Relaxed surfaces of Sc4WHf3N8 (R-3m)

Miller indices refer to the conventional cell with roughly a = 6.3 Å, c = 15.5 Å. A slab's termination, or an adsorbate's site, needn't be the most stable one. Unless it was free, the lattice is the bulk crystal's, which may come from another functional.

A (01-12) slab (6 Hf, 16 N, 8 Sc and 2 W atoms), relaxed in RPBE with the first 16 atoms held:
32
Lattice="6.3787 0 0 0 6.4061 0 0 0 21.8024" pbc="T T F"
N 4.769 1.642 6.217
N 1.622 1.666 6.21
N 1.622 4.74 6.21
N 4.769 4.764 6.217
Sc 3.185 0 6.295
Sc 6.377 0 6.332
Hf 0.015 3.203 6.336
W 3.19 3.203 6.484
N 3.195 0 8.532
N 6.353 0 8.526
Sc 1.581 1.602 8.519
Hf 4.77 1.602 8.519
N 3.188 3.203 8.511
N 6.346 3.203 8.505
Sc 1.581 4.805 8.519
Hf 4.77 4.805 8.519
Sc 3.188 3.203 10.729
Hf 3.212 0 10.758
N 1.567 1.584 10.817
N 4.76 1.603 10.796
Sc 6.334 3.203 10.75
N 1.567 4.822 10.817
N 4.76 4.803 10.796
W 6.32 0 10.855
Hf 1.538 1.596 12.922
Hf 1.538 4.81 12.922
N 3.119 0 13.014
Sc 4.78 1.584 12.964
N 0.008 3.203 13.038
Sc 4.78 4.822 12.964
N 3.103 3.203 13.063
N 6.363 0 13.176

A (01-12) slab (6 Hf, 16 N, 8 Sc and 2 W atoms), relaxed in RPBE with the first 16 atoms held:
32
Lattice="6.3787 0 0 0 6.4061 0 0 0 21.8024" pbc="T T F"
N 6.351 0 6.166
N 3.095 3.203 6.247
N 3.114 0 6.279
N 6.377 3.203 6.261
Hf 1.525 1.592 6.388
Sc 4.771 1.581 6.354
Hf 1.525 4.814 6.388
Sc 4.771 4.825 6.354
Hf 3.162 0 8.524
W 6.351 0 8.524
N 1.568 1.59 8.515
N 4.756 1.59 8.532
Sc 3.162 3.203 8.524
Sc 6.351 3.203 8.524
N 1.568 4.816 8.515
N 4.756 4.816 8.532
N 3.141 3.203 10.708
N 3.179 0 10.801
N 6.326 0 10.814
Sc 1.577 1.593 10.774
Hf 4.737 1.61 10.802
N 6.352 3.203 10.841
Sc 1.577 4.813 10.774
Hf 4.737 4.796 10.802
W 3.218 3.203 12.785
Sc 3.157 0 13.022
Sc 6.355 0 12.981
Hf 0.02 3.203 12.979
N 4.762 1.646 13.096
N 1.612 1.661 13.079
N 1.612 4.745 13.079
N 4.762 4.76 13.096

A (01-12) slab with CO added as an adsorbate (1 C, 6 Hf, 16 N, 1 O, 8 Sc and 2 W atoms), relaxed in RPBE with the first 16 atoms held:
34
Lattice="6.3787 0 0 0 6.4061 0 0 0 21.8024" pbc="T T F"
N 6.351 0 6.166
N 3.095 3.203 6.247
N 3.114 0 6.279
N 6.377 3.203 6.261
Hf 1.525 1.592 6.388
Sc 4.771 1.581 6.354
Hf 1.525 4.814 6.388
Sc 4.771 4.825 6.354
Hf 3.162 0 8.524
W 6.351 0 8.524
N 1.568 1.59 8.515
N 4.756 1.59 8.532
Sc 3.162 3.203 8.524
Sc 6.351 3.203 8.524
N 1.568 4.816 8.515
N 4.756 4.816 8.532
N 3.175 3.204 10.723
N 3.184 0 10.846
N 6.332 0 10.804
Sc 1.59 1.604 10.813
Hf 4.737 1.612 10.829
Sc 1.589 4.802 10.813
Hf 4.737 4.794 10.828
N 6.344 3.203 10.898
Sc 0.001 0.001 12.991
N 1.564 1.617 13.037
N 4.808 1.597 13.026
Hf 0.022 3.204 13.04
N 1.564 4.79 13.037
N 4.808 4.809 13.025
Sc 3.159 0 13.087
W 3.199 3.202 13.059
C 3.252 3.208 15.019
O 3.302 3.218 16.201

A (01-12) slab with CO added as an adsorbate (1 C, 6 Hf, 16 N, 1 O, 8 Sc and 2 W atoms), relaxed in RPBE with the first 16 atoms held:
34
Lattice="6.3787 0 0 0 6.4061 0 0 0 21.8024" pbc="T T F"
N 6.351 0 6.166
N 3.095 3.203 6.247
N 3.114 0 6.279
N 6.377 3.203 6.261
Hf 1.525 1.592 6.388
Sc 4.771 1.581 6.354
Hf 1.525 4.814 6.388
Sc 4.771 4.825 6.354
Hf 3.162 0 8.524
W 6.351 0 8.524
N 1.568 1.59 8.515
N 4.756 1.59 8.532
Sc 3.162 3.203 8.524
Sc 6.351 3.203 8.524
N 1.568 4.816 8.515
N 4.756 4.816 8.532
N 3.158 3.203 10.748
N 3.181 0.001 10.833
N 6.332 0 10.801
Sc 1.569 1.616 10.818
Hf 4.75 1.618 10.833
Sc 1.568 4.791 10.818
Hf 4.75 4.788 10.833
N 6.343 3.203 10.889
Sc 0.013 0.001 12.997
N 4.82 1.541 12.964
N 4.82 4.867 12.964
Sc 3.163 0.001 13.084
N 1.579 1.649 13.065
W 3.245 3.204 13.065
N 1.579 4.759 13.065
Hf 6.355 3.204 13.205
C 4.155 3.205 14.765
O 5.239 3.206 15.364
